Relaxed structures: P42/mnm MoO2(001) on P4/nmm CaHBr(001)

5 cells of MoO2(001) on 8 of CaHBr(001), with [2-10] along [110]; the film is strained by −1.1% and −1.1% in the plane and +1.5% along its normal. The learned potential PET-MAD placed the film on the substrate, for up to three pairs of terminations. DFT then relaxed up to 6 Å on each side of the interface, with the rest of the substrate held and the rest of the film rigid, and the same atoms of each slab alone.

The interface (48 Br, 48 Ca, 48 H, 45 Mo and 90 O atoms), relaxed in r2SCAN+rVV10:
279
Lattice="7.681 7.681 0 -7.681 7.681 0 0 0 48" pbc="T T F"
Br -1.922 3.845 6.572
Br 1.919 3.845 6.572
Br -5.762 7.685 6.572
Br -1.922 7.685 6.572
Br 1.919 7.685 6.572
Br 5.759 7.685 6.572
Br -1.922 11.526 6.572
Br 1.919 11.526 6.572
Ca -0.001 1.923 7.928
Ca -3.842 5.763 7.928
Ca -0.001 5.763 7.928
Ca 3.839 5.763 7.928
Ca -3.842 9.604 7.928
Ca -0.001 9.604 7.928
Ca 3.839 9.604 7.928
Ca -0.001 13.444 7.928
H -0.001 0.002 9.216
H 1.914 1.922 9.215
H -3.841 3.843 9.216
H -0.001 3.843 9.216
H 3.84 3.843 9.216
H -1.927 5.762 9.215
H 1.914 5.762 9.215
H 5.754 5.762 9.215
H -3.841 7.683 9.216
H -0.001 7.683 9.216
H 3.84 7.683 9.216
H -1.927 9.603 9.215
H 1.914 9.603 9.215
H 5.754 9.603 9.215
H -0.001 11.524 9.216
H 1.914 13.443 9.215
Ca -1.926 3.843 10.509
Ca 1.914 3.843 10.509
Ca -5.767 7.683 10.509
Ca -1.926 7.683 10.509
Ca 1.914 7.683 10.509
Ca 5.755 7.683 10.509
Ca -1.926 11.524 10.509
Ca 1.914 11.524 10.509
Br 0 1.92 11.809
Br -3.841 5.761 11.809
Br 0 5.761 11.809
Br 3.841 5.761 11.809
Br -3.841 9.601 11.809
Br 0 9.601 11.809
Br 3.84 9.601 11.809
Br 0 13.442 11.809
Br -1.92 3.841 14.48
Br 1.92 3.841 14.48
Br -5.761 7.681 14.48
Br -1.92 7.681 14.48
Br 1.92 7.681 14.48
Br 5.761 7.681 14.48
Br -1.92 11.522 14.48
Br 1.92 11.521 14.48
Ca 0 1.92 15.792
Ca -3.841 5.761 15.792
Ca 0 5.761 15.792
Ca 3.841 5.761 15.792
Ca -3.841 9.601 15.792
Ca 0 9.601 15.792
Ca 3.84 9.601 15.792
Ca 0 13.442 15.792
H 0 0 17.085
H -1.92 1.92 17.085
H 1.92 1.92 17.085
H -3.84 3.841 17.085
H 0 3.841 17.085
H 3.841 3.841 17.085
H -5.761 5.761 17.085
H -1.92 5.761 17.085
H 1.92 5.761 17.085
H 5.761 5.761 17.085
H -3.841 7.681 17.085
H 0 7.681 17.085
H 3.841 7.681 17.085
H -1.92 9.601 17.085
H 1.92 9.601 17.085
H 0 11.522 17.085
Ca -1.92 3.841 18.378
Ca 1.92 3.841 18.378
Ca -5.761 7.681 18.378
Ca -1.92 7.681 18.378
Ca 1.92 7.681 18.378
Ca 5.761 7.681 18.378
Ca -1.92 11.522 18.378
Ca 1.92 11.521 18.378
Br 0 1.92 19.689
Br -3.841 5.761 19.689
Br 0 5.761 19.689
Br 3.841 5.761 19.689
Br -3.841 9.601 19.689
Br 0 9.601 19.689
Br 3.84 9.601 19.689
Br 0 13.442 19.689
Br -1.92 3.841 22.36
Br 1.92 3.841 22.36
Br -5.761 7.681 22.36
Br -1.92 7.681 22.36
Br 1.92 7.681 22.36
Br 5.761 7.681 22.36
Br -1.92 11.522 22.36
Br 1.92 11.521 22.36
Ca -0.002 1.922 23.67
Ca -3.84 5.757 23.667
Ca 0.003 5.764 23.667
Ca 3.849 5.756 23.668
Ca -3.844 9.589 23.673
Ca -0.009 9.604 23.671
Ca 3.836 9.596 23.67
Ca 0.002 13.452 23.669
H 1.936 5.756 24.936
H -0.004 7.688 24.935
H 3.843 7.668 24.934
H 1.903 9.605 24.934
H 3.833 11.518 24.949
H 0.002 0.018 24.98
H 1.915 1.916 24.985
H 0.006 3.846 24.951
H -5.758 5.762 24.986
H -1.92 5.76 24.956
H -3.844 7.655 24.981
H -1.941 9.595 24.953
H 5.759 9.6 24.953
H -3.841 11.497 24.961
H -0.001 11.548 24.959
H -1.901 13.445 24.952
Ca -1.923 3.841 26.224
Ca 1.925 3.864 26.236
Ca 1.919 7.68 26.213
Ca -1.92 11.521 26.235
Ca 1.914 11.499 26.235
Ca -5.763 7.676 26.274
Ca -1.897 7.67 26.257
Ca 5.735 7.685 26.254
Br 3.904 5.713 27.547
Br 0.065 5.82 27.546
Br 3.777 9.54 27.53
Br -0.062 9.645 27.536
Br -0.068 2.014 27.597
Br -3.777 5.658 27.617
Br -3.866 9.501 27.604
Br 0.02 13.536 27.619
O -1.888 7.538 30.388
O 5.635 7.747 30.389
O 1.218 1.357 30.456
O -0.496 4.686 30.454
O 2.686 5.972 30.469
O -5.156 6.242 30.456
O 1.062 9.309 30.471
O 4.237 10.596 30.46
O -3.527 10.882 30.457
O -0.41 12.084 30.453
Mo 0.356 3.022 30.596
Mo -4.293 4.58 30.593
Mo 1.873 7.64 30.587
Mo -2.725 9.2 30.591
Mo -1.211 13.766 30.586
O -1.008 2.335 31.751
O 1.693 3.7 31.782
Mo 3.412 4.578 31.796
O -2.93 5.267 31.751
O 5.127 5.454 31.801
Mo -1.193 6.108 31.759
O 0.528 6.982 31.788
Mo -5.809 7.64 31.774
O 3.217 8.298 31.79
O -4.079 8.507 31.763
Mo 4.936 9.175 31.762
O -1.381 9.831 31.801
Mo 0.335 10.706 31.794
O 2.052 11.584 31.784
O 0.141 14.455 31.764
O 1.195 1.307 33.101
Mo 0.334 3.028 33.124
Mo -4.27 4.573 33.128
O -0.533 4.755 33.083
O 2.721 5.919 33.114
O -5.13 6.294 33.102
O -1.884 7.45 33.087
O 5.63 7.833 33.089
O 1.023 9.364 33.113
O 4.277 10.528 33.085
O -3.593 10.9 33.105
O -0.344 12.064 33.104
Mo 1.872 7.641 33.203
Mo -2.739 9.173 33.152
Mo -1.197 13.79 33.155
Mo 3.406 4.565 34.375
Mo -1.208 6.1 34.354
Mo -5.808 7.641 34.368
Mo 4.952 9.182 34.356
Mo 0.338 10.716 34.375
O -1.006 2.365 34.477
O 1.674 3.7 34.474
O -2.93 5.237 34.478
O 5.13 5.436 34.484
O 0.509 6.964 34.497
O 3.236 8.319 34.497
O -4.085 8.504 34.485
O -1.387 9.847 34.484
O 2.069 11.582 34.475
O 0.15 14.46 34.486
O 1.209 1.288 35.832
Mo 0.336 3.032 35.833
Mo -4.272 4.568 35.833
O -0.535 4.779 35.834
O 2.745 5.897 35.832
O -5.144 6.315 35.834
O -1.863 7.433 35.832
Mo 1.872 7.64 35.833
O 5.609 7.851 35.834
Mo -2.736 9.177 35.833
O 1.001 9.387 35.834
O 4.281 10.505 35.832
O -3.608 10.924 35.834
O -0.327 12.042 35.832
Mo -1.2 13.785 35.833
O -0.983 2.373 37.244
O 1.655 3.691 37.243
O -2.954 5.227 37.243
O 5.162 5.445 37.244
O 0.553 6.981 37.244
O 3.191 8.299 37.243
O -4.056 8.518 37.244
O -1.418 9.836 37.243
O 2.089 11.59 37.244
O 0.118 14.444 37.243
Mo 3.41 4.569 37.419
Mo -1.198 6.105 37.419
Mo -5.807 7.641 37.419
Mo 4.946 9.177 37.419
Mo 0.338 10.713 37.419
O 1.201 1.3 38.682
Mo 0.338 3.031 38.675
Mo -4.271 4.567 38.675
O -0.529 4.763 38.682
O 2.737 5.909 38.682
O -5.137 6.3 38.682
O -1.871 7.445 38.682
Mo 1.874 7.64 38.675
O 5.616 7.836 38.682
Mo -2.734 9.176 38.675
O 1.008 9.372 38.682
O 4.274 10.518 38.682
O -3.601 10.908 38.682
O -0.335 12.054 38.682
Mo -1.198 13.784 38.675
O -1.022 2.355 39.965
O 1.695 3.711 39.965
Mo 3.412 4.566 40.028
O -2.914 5.247 39.965
O 5.123 5.427 39.965
Mo -1.197 6.102 40.028
O 0.514 6.963 39.965
Mo -5.805 7.639 40.028
O 3.231 8.319 39.965
O -4.094 8.5 39.965
Mo 4.948 9.175 40.028
O -1.377 9.856 39.965
Mo 0.339 10.711 40.028
O 2.051 11.572 39.965
O 0.159 14.464 39.965
Mo 0.337 3.032 41.134
Mo -4.272 4.568 41.134
Mo 1.873 7.64 41.134
Mo -2.736 9.176 41.134
Mo -1.199 13.785 41.134
O 1.161 1.388 41.398
O -0.486 4.682 41.399
O 2.697 5.996 41.398
O -5.095 6.218 41.399
O -1.911 7.532 41.398
O 5.659 7.755 41.399
O 1.05 9.291 41.399
O 4.234 10.605 41.398
O -3.559 10.827 41.399
O -0.375 12.141 41.398

The strained slab of P42/mnm MoO2(001) alone (45 Mo and 90 O atoms), relaxed in r2SCAN+rVV10:
135
Lattice="7.681 7.681 0 -7.681 7.681 0 0 0 25.6" pbc="T T F"
O 1.16 1.377 7.332
O -0.491 4.682 7.332
O 2.697 5.986 7.332
O -5.101 6.218 7.332
O -1.911 7.522 7.333
O 5.653 7.754 7.332
O 1.045 9.29 7.332
O 4.234 10.594 7.332
O -3.563 10.827 7.332
O -0.375 12.131 7.332
Mo 0.334 3.029 7.534
Mo -4.275 4.565 7.534
Mo 1.87 7.638 7.534
Mo -2.738 9.174 7.534
Mo -1.202 13.783 7.534
O -1.018 2.356 8.706
O 1.686 3.702 8.706
Mo 3.406 4.565 8.709
O -2.923 5.237 8.706
O 5.127 5.429 8.706
Mo -1.202 6.101 8.709
O 0.519 6.965 8.706
Mo -5.811 7.638 8.709
O 3.222 8.31 8.706
O -4.09 8.501 8.706
Mo 4.943 9.174 8.709
O -1.387 9.846 8.706
Mo 0.334 10.71 8.709
O 2.055 11.574 8.706
O 0.15 14.455 8.706
O 1.193 1.304 10.012
O -0.525 4.754 10.012
O 2.729 5.913 10.012
O -5.133 6.29 10.012
O -1.88 7.449 10.012
O 5.62 7.826 10.012
O 1.011 9.362 10.012
O 4.265 10.522 10.012
O -3.597 10.899 10.012
O -0.343 12.058 10.012
Mo 0.334 3.029 10.086
Mo -4.274 4.565 10.086
Mo 1.871 7.638 10.086
Mo -2.738 9.174 10.086
Mo -1.202 13.782 10.087
Mo 3.407 4.565 11.285
Mo -1.202 6.101 11.285
Mo -5.811 7.638 11.285
Mo 4.943 9.174 11.285
Mo 0.334 10.71 11.285
O -1.015 2.357 11.404
O 1.683 3.702 11.404
O -2.925 5.238 11.404
O 5.13 5.43 11.404
O 0.521 6.966 11.404
O 3.22 8.31 11.404
O -4.087 8.502 11.404
O -1.389 9.846 11.404
O 2.058 11.575 11.404
O 0.147 14.455 11.404
O 1.207 1.285 12.755
Mo 0.335 3.029 12.756
Mo -4.274 4.565 12.756
O -0.537 4.776 12.757
O 2.744 5.894 12.755
O -5.146 6.312 12.757
O -1.865 7.43 12.755
Mo 1.871 7.637 12.756
O 5.608 7.848 12.757
Mo -2.738 9.173 12.756
O 0.999 9.384 12.757
O 4.28 10.502 12.755
O -3.609 10.92 12.757
O -0.329 12.038 12.755
Mo -1.202 13.782 12.756
O -0.985 2.37 14.168
O 1.653 3.688 14.167
O -2.956 5.224 14.167
O 5.16 5.442 14.168
O 0.551 6.978 14.168
O 3.189 8.296 14.167
O -4.057 8.514 14.168
O -1.42 9.832 14.167
O 2.087 11.587 14.168
O 0.117 14.441 14.167
Mo 3.409 4.565 14.343
Mo -1.2 6.102 14.343
Mo -5.809 7.638 14.343
Mo 4.945 9.174 14.343
Mo 0.336 10.71 14.343
O 1.2 1.297 15.605
Mo 0.336 3.028 15.598
Mo -4.272 4.564 15.598
O -0.53 4.76 15.605
O 2.736 5.906 15.605
O -5.139 6.296 15.605
O -1.873 7.442 15.605
Mo 1.873 7.636 15.598
O 5.615 7.833 15.605
Mo -2.736 9.173 15.598
O 1.006 9.369 15.605
O 4.272 10.514 15.605
O -3.602 10.905 15.605
O -0.337 12.051 15.605
Mo -1.2 13.781 15.598
O -1.024 2.352 16.888
O 1.693 3.708 16.889
O -2.915 5.244 16.889
O 5.121 5.424 16.888
O 0.513 6.96 16.888
O 3.229 8.316 16.889
O -4.096 8.496 16.888
O -1.379 9.853 16.889
O 2.049 11.569 16.888
O 0.157 14.461 16.889
Mo 3.41 4.563 16.952
Mo -1.198 6.099 16.952
Mo -5.807 7.635 16.952
Mo 4.946 9.171 16.952
Mo 0.338 10.708 16.952
Mo 0.335 3.029 18.058
Mo -4.273 4.565 18.058
Mo 1.871 7.637 18.058
Mo -2.737 9.173 18.058
Mo -1.201 13.782 18.058
O 1.16 1.384 18.321
O -0.488 4.679 18.323
O 2.696 5.993 18.321
O -5.096 6.215 18.323
O -1.913 7.529 18.321
O 5.657 7.751 18.323
O 1.049 9.288 18.323
O 4.232 10.602 18.321
O -3.56 10.824 18.323
O -0.377 12.138 18.321
